Relaxed structures from a DFT study of Ru(CH3)(CO)2 adsorbed on Ru(0001)

They can include metastable forms and reference structures, such as a clean host or a free molecule. Learned potentials proposed many of the starting structures, and made any amorphous part.

A slab (C3H3O2Ru65), relaxed in rev-vdW-DF2 with the first 32 atoms held:
73
Lattice="10.8425 0 0 -5.4212 9.3898 0 0 0 25" pbc="T T F"
Ru 0 1.565 6
Ru 2.711 1.565 6
Ru 5.421 1.565 6
Ru 8.132 1.565 6
Ru -1.355 3.912 6
Ru 1.355 3.912 6
Ru 4.066 3.912 6
Ru 6.777 3.912 6
Ru -2.711 6.26 6
Ru 0 6.26 6
Ru 2.711 6.26 6
Ru 5.421 6.26 6
Ru -4.066 8.607 6
Ru -1.355 8.607 6
Ru 1.355 8.607 6
Ru 4.066 8.607 6
Ru 1.355 0.783 8.138
Ru 4.066 0.783 8.138
Ru 6.777 0.783 8.138
Ru 9.487 0.783 8.138
Ru 0 3.13 8.138
Ru 2.711 3.13 8.138
Ru 5.421 3.13 8.138
Ru 8.132 3.13 8.138
Ru -1.355 5.477 8.138
Ru 1.355 5.477 8.138
Ru 4.066 5.477 8.138
Ru 6.777 5.477 8.138
Ru -2.711 7.825 8.138
Ru 0 7.825 8.138
Ru 2.711 7.825 8.138
Ru 5.421 7.825 8.138
Ru 5.433 6.25 10.24
Ru 2.703 6.261 10.245
Ru 0.009 1.561 10.269
Ru 2.715 1.567 10.279
Ru 5.414 1.557 10.278
Ru 8.142 1.563 10.275
Ru -1.345 3.909 10.27
Ru 1.371 3.906 10.268
Ru 4.063 3.899 10.261
Ru 6.784 3.914 10.282
Ru -2.704 6.254 10.268
Ru 0.001 6.26 10.271
Ru -4.065 8.598 10.273
Ru -1.346 8.599 10.284
Ru 1.363 8.603 10.272
Ru 4.073 8.61 10.264
Ru 1.382 0.807 12.339
Ru 4.075 0.751 12.333
Ru 6.782 0.784 12.327
Ru 9.483 0.789 12.325
Ru 0.029 3.133 12.331
Ru 8.143 3.128 12.334
Ru -1.347 5.467 12.333
Ru 1.343 5.491 12.326
Ru -2.679 7.823 12.334
Ru 0.018 7.821 12.332
Ru 2.699 7.828 12.327
Ru 2.703 3.123 12.445
Ru 5.482 3.073 12.381
Ru 4.03 5.516 12.353
Ru 6.857 5.453 12.394
Ru 5.434 7.841 12.38
C 4.098 3.942 13.701
Ru 5.459 6.117 14.39
C 5.928 7.972 14.475
O 4.495 4.165 14.868
O -4.613 8.933 15.105
C 5.532 6.233 16.462
H 6.158 5.355 16.7
H 4.497 6.054 16.793
H 5.94 7.15 16.897

A slab (C3H3O2Ru65), relaxed in rev-vdW-DF2 with the first 32 atoms held:
73
Lattice="10.8425 0 0 -5.4212 9.3898 0 0 0 25" pbc="T T F"
Ru 0 1.565 6
Ru 2.711 1.565 6
Ru 5.421 1.565 6
Ru 8.132 1.565 6
Ru -1.355 3.912 6
Ru 1.355 3.912 6
Ru 4.066 3.912 6
Ru 6.777 3.912 6
Ru -2.711 6.26 6
Ru 0 6.26 6
Ru 2.711 6.26 6
Ru 5.421 6.26 6
Ru -4.066 8.607 6
Ru -1.355 8.607 6
Ru 1.355 8.607 6
Ru 4.066 8.607 6
Ru 1.355 0.783 8.138
Ru 4.066 0.783 8.138
Ru 6.777 0.783 8.138
Ru 9.487 0.783 8.138
Ru 0 3.13 8.138
Ru 2.711 3.13 8.138
Ru 5.421 3.13 8.138
Ru 8.132 3.13 8.138
Ru -1.355 5.477 8.138
Ru 1.355 5.477 8.138
Ru 4.066 5.477 8.138
Ru 6.777 5.477 8.138
Ru -2.711 7.825 8.138
Ru 0 7.825 8.138
Ru 2.711 7.825 8.138
Ru 5.421 7.825 8.138
Ru 6.769 3.892 10.231
Ru 5.41 6.277 10.24
Ru 0.004 1.56 10.267
Ru 2.716 1.558 10.267
Ru 5.424 1.564 10.274
Ru 8.133 1.565 10.269
Ru -1.349 3.906 10.271
Ru 1.362 3.908 10.277
Ru 4.079 3.905 10.284
Ru -2.697 6.266 10.255
Ru 0.006 6.254 10.268
Ru 2.721 6.263 10.274
Ru -4.064 8.603 10.265
Ru -1.343 8.608 10.273
Ru 1.355 8.602 10.278
Ru 4.08 8.598 10.28
Ru 6.775 0.747 12.328
Ru 9.499 0.748 12.331
Ru 1.351 0.769 12.334
Ru 4.065 0.779 12.328
Ru 0.021 3.128 12.326
Ru 2.717 3.126 12.329
Ru 6.795 5.445 12.314
Ru -1.356 5.488 12.338
Ru 1.355 5.471 12.331
Ru -2.683 7.833 12.324
Ru -0.004 7.812 12.333
Ru 2.685 7.834 12.337
Ru 5.428 3.114 12.385
Ru 8.144 3.123 12.417
Ru 4.007 5.457 12.398
Ru 5.437 7.843 12.438
C 5.448 6.259 13.714
C 8.197 2.807 14.539
Ru 6.882 4.207 14.488
O 5.565 5.886 14.908
H 5.437 1.954 15.208
O 8.803 2.063 15.238
C 5.464 3.033 15.396
H 4.46 3.476 15.381
H 5.952 3.23 16.385

A slab (C3H3O2Ru65), relaxed in rev-vdW-DF2 with the first 32 atoms held:
73
Lattice="10.8425 0 0 -5.4212 9.3898 0 0 0 25" pbc="T T F"
Ru 0 1.565 6
Ru 2.711 1.565 6
Ru 5.421 1.565 6
Ru 8.132 1.565 6
Ru -1.355 3.912 6
Ru 1.355 3.912 6
Ru 4.066 3.912 6
Ru 6.777 3.912 6
Ru -2.711 6.26 6
Ru 0 6.26 6
Ru 2.711 6.26 6
Ru 5.421 6.26 6
Ru -4.066 8.607 6
Ru -1.355 8.607 6
Ru 1.355 8.607 6
Ru 4.066 8.607 6
Ru 1.355 0.783 8.138
Ru 4.066 0.783 8.138
Ru 6.777 0.783 8.138
Ru 9.487 0.783 8.138
Ru 0 3.13 8.138
Ru 2.711 3.13 8.138
Ru 5.421 3.13 8.138
Ru 8.132 3.13 8.138
Ru -1.355 5.477 8.138
Ru 1.355 5.477 8.138
Ru 4.066 5.477 8.138
Ru 6.777 5.477 8.138
Ru -2.711 7.825 8.138
Ru 0 7.825 8.138
Ru 2.711 7.825 8.138
Ru 5.421 7.825 8.138
Ru -2.691 6.263 10.247
Ru 0.005 1.556 10.27
Ru 2.711 1.56 10.272
Ru 5.44 1.564 10.287
Ru 8.133 1.561 10.261
Ru -1.356 3.911 10.263
Ru 1.361 3.914 10.269
Ru 4.069 3.909 10.276
Ru 6.789 3.898 10.261
Ru 0.013 6.26 10.268
Ru 2.711 6.257 10.28
Ru 5.416 6.258 10.254
Ru -4.064 8.608 10.256
Ru -1.35 8.604 10.275
Ru 1.348 8.601 10.272
Ru 4.084 8.591 10.277
Ru 1.337 0.766 12.331
Ru 4.07 0.782 12.329
Ru 6.764 0.763 12.326
Ru 9.495 0.826 12.32
Ru -0.017 3.133 12.325
Ru 2.702 3.12 12.33
Ru -1.334 5.497 12.322
Ru 1.336 5.451 12.332
Ru 6.818 5.503 12.342
Ru -2.698 7.832 12.323
Ru -0.025 7.817 12.325
Ru 5.371 3.088 12.396
Ru 8.156 3.104 12.427
Ru 3.985 5.398 12.385
Ru 5.435 7.828 12.441
Ru 2.681 7.86 12.365
C 6.831 3.925 13.716
C 4.204 7.435 14.128
Ru 5.448 6.027 14.394
O 3.172 7.961 14.547
O 6.538 4.157 14.908
C 5.57 6.422 16.425
H 6.652 6.43 16.636
H 5.091 7.353 16.748
H 5.104 5.542 16.899

A slab (C3H3O2Ru65), relaxed in rev-vdW-DF2 with the first 32 atoms held:
73
Lattice="10.8425 0 0 -5.4212 9.3898 0 0 0 25" pbc="T T F"
Ru 0 1.565 6
Ru 2.711 1.565 6
Ru 5.421 1.565 6
Ru 8.132 1.565 6
Ru -1.355 3.912 6
Ru 1.355 3.912 6
Ru 4.066 3.912 6
Ru 6.777 3.912 6
Ru -2.711 6.26 6
Ru 0 6.26 6
Ru 2.711 6.26 6
Ru 5.421 6.26 6
Ru -4.066 8.607 6
Ru -1.355 8.607 6
Ru 1.355 8.607 6
Ru 4.066 8.607 6
Ru 1.355 0.783 8.138
Ru 4.066 0.783 8.138
Ru 6.777 0.783 8.138
Ru 9.487 0.783 8.138
Ru 0 3.13 8.138
Ru 2.711 3.13 8.138
Ru 5.421 3.13 8.138
Ru 8.132 3.13 8.138
Ru -1.355 5.477 8.138
Ru 1.355 5.477 8.138
Ru 4.066 5.477 8.138
Ru 6.777 5.477 8.138
Ru -2.711 7.825 8.138
Ru 0 7.825 8.138
Ru 2.711 7.825 8.138
Ru 5.421 7.825 8.138
Ru 2.711 1.565 10.232
Ru 1.337 3.925 10.238
Ru -1.346 8.582 10.249
Ru 0.017 1.554 10.274
Ru 5.428 1.561 10.263
Ru 8.147 1.568 10.278
Ru -1.362 3.912 10.255
Ru 4.073 3.911 10.267
Ru 6.777 3.9 10.288
Ru -2.707 6.25 10.28
Ru 0.012 6.252 10.274
Ru 2.719 6.261 10.275
Ru 5.433 6.259 10.274
Ru -4.048 8.614 10.277
Ru 1.365 8.61 10.275
Ru 4.078 8.608 10.272
Ru 4.092 0.712 12.343
Ru 9.507 0.756 12.334
Ru 8.158 3.141 12.333
Ru 2.74 3.223 12.33
Ru -1.351 5.49 12.334
Ru 1.38 5.495 12.328
Ru 4.084 5.514 12.337
Ru 6.782 5.465 12.334
Ru -2.7 7.803 12.328
Ru -0.005 7.797 12.316
Ru 2.728 7.819 12.321
Ru 5.437 7.847 12.334
Ru 1.385 0.757 12.37
Ru 6.817 0.786 12.374
Ru 5.38 3.145 12.402
Ru -0.006 3.127 12.451
C 5.141 1.51 13.992
C 0.787 2.851 14.12
Ru 3.352 2.163 14.386
O 6.195 1.093 14.505
O 1.309 2.713 15.197
H 5.233 3.299 16.033
C 4.172 3.032 16.066
H 3.545 3.912 16.277
H 3.998 2.248 16.828

A slab (C3H3O2Ru65), relaxed in rev-vdW-DF2 with the first 32 atoms held:
73
Lattice="10.8425 0 0 -5.4212 9.3898 0 0 0 25" pbc="T T F"
Ru 0 1.565 6
Ru 2.711 1.565 6
Ru 5.421 1.565 6
Ru 8.132 1.565 6
Ru -1.355 3.912 6
Ru 1.355 3.912 6
Ru 4.066 3.912 6
Ru 6.777 3.912 6
Ru -2.711 6.26 6
Ru 0 6.26 6
Ru 2.711 6.26 6
Ru 5.421 6.26 6
Ru -4.066 8.607 6
Ru -1.355 8.607 6
Ru 1.355 8.607 6
Ru 4.066 8.607 6
Ru 1.355 0.783 8.138
Ru 4.066 0.783 8.138
Ru 6.777 0.783 8.138
Ru 9.487 0.783 8.138
Ru 0 3.13 8.138
Ru 2.711 3.13 8.138
Ru 5.421 3.13 8.138
Ru 8.132 3.13 8.138
Ru -1.355 5.477 8.138
Ru 1.355 5.477 8.138
Ru 4.066 5.477 8.138
Ru 6.777 5.477 8.138
Ru -2.711 7.825 8.138
Ru 0 7.825 8.138
Ru 2.711 7.825 8.138
Ru 5.421 7.825 8.138
Ru 5.439 6.248 10.222
Ru 0.006 1.561 10.264
Ru 2.716 1.563 10.286
Ru 5.427 1.557 10.273
Ru 8.145 1.564 10.284
Ru -1.349 3.911 10.268
Ru 1.362 3.913 10.264
Ru 4.069 3.91 10.265
Ru 6.782 3.902 10.253
Ru -2.705 6.255 10.262
Ru 0.008 6.256 10.278
Ru 2.726 6.257 10.261
Ru -4.069 8.607 10.277
Ru -1.344 8.61 10.276
Ru 1.362 8.604 10.276
Ru 4.085 8.6 10.272
Ru 1.376 0.81 12.334
Ru 4.071 0.79 12.334
Ru 6.786 0.786 12.331
Ru 9.472 0.799 12.333
Ru 0.003 3.136 12.331
Ru 2.696 3.112 12.33
Ru 5.431 3.104 12.331
Ru 8.12 3.154 12.329
Ru -1.352 5.476 12.33
Ru 1.334 5.483 12.328
Ru 6.819 5.475 12.35
Ru -2.675 7.836 12.334
Ru 0.009 7.821 12.331
Ru 2.68 7.842 12.329
Ru 4.028 5.448 12.418
Ru 5.436 7.879 12.445
C 3.97 5.378 14.433
Ru 5.834 6.23 14.439
C 5.336 8.182 14.425
O 5.077 8.947 15.294
O 3.351 5.058 15.394
H -2.743 7.307 15.552
C -3.529 6.588 15.823
H -3.077 5.598 16.018
H 6.767 6.955 16.709
